Relaxed surfaces of LaCoGe (P4/nmm)

Miller indices refer to the conventional cell with roughly a = 4.2 Å, c = 7.0 Å. A slab's termination, or an adsorbate's site, needn't be the most stable one. Unless it was free, the lattice is the bulk crystal's, which may come from another functional.

A (001) slab (16 Co, 16 Ge and 16 La atoms), relaxed in r2SCAN:
48
Lattice="6.1123 0 0 0 12.1919 0 0 0 26.6016" pbc="T T F"
La 4.584 0 7.854
La 1.528 3.048 7.898
La 4.584 6.096 7.854
La 1.528 9.144 7.898
Ge 1.528 0 8.662
Ge 4.584 3.048 8.689
Ge 1.528 6.096 8.662
Ge 4.584 9.144 8.689
Co 0 1.476 9.897
Co 3.056 1.476 9.897
Co 0 4.62 9.897
Co 3.056 4.62 9.897
Co 0 7.572 9.897
Co 3.056 7.572 9.897
Co 0 10.715 9.897
Co 3.056 10.715 9.897
Ge 4.584 0 11.137
Ge 1.528 3.048 11.126
Ge 4.584 6.096 11.137
Ge 1.528 9.144 11.126
La 1.528 0 11.987
La 4.584 3.048 11.971
La 1.528 6.096 11.987
La 4.584 9.144 11.971
La 4.584 0 14.615
La 1.528 3.048 14.63
La 4.584 6.096 14.615
La 1.528 9.144 14.63
Ge 1.528 0 15.465
Ge 4.584 3.048 15.476
Ge 1.528 6.096 15.465
Ge 4.584 9.144 15.476
Co 0 1.476 16.705
Co 3.056 1.476 16.705
Co 0 4.62 16.705
Co 3.056 4.62 16.705
Co 0 7.572 16.705
Co 3.056 7.572 16.705
Co 0 10.715 16.705
Co 3.056 10.715 16.705
Ge 4.584 0 17.94
Ge 1.528 3.048 17.913
Ge 4.584 6.096 17.94
Ge 1.528 9.144 17.913
La 1.528 0 18.747
La 4.584 3.048 18.704
La 1.528 6.096 18.747
La 4.584 9.144 18.704
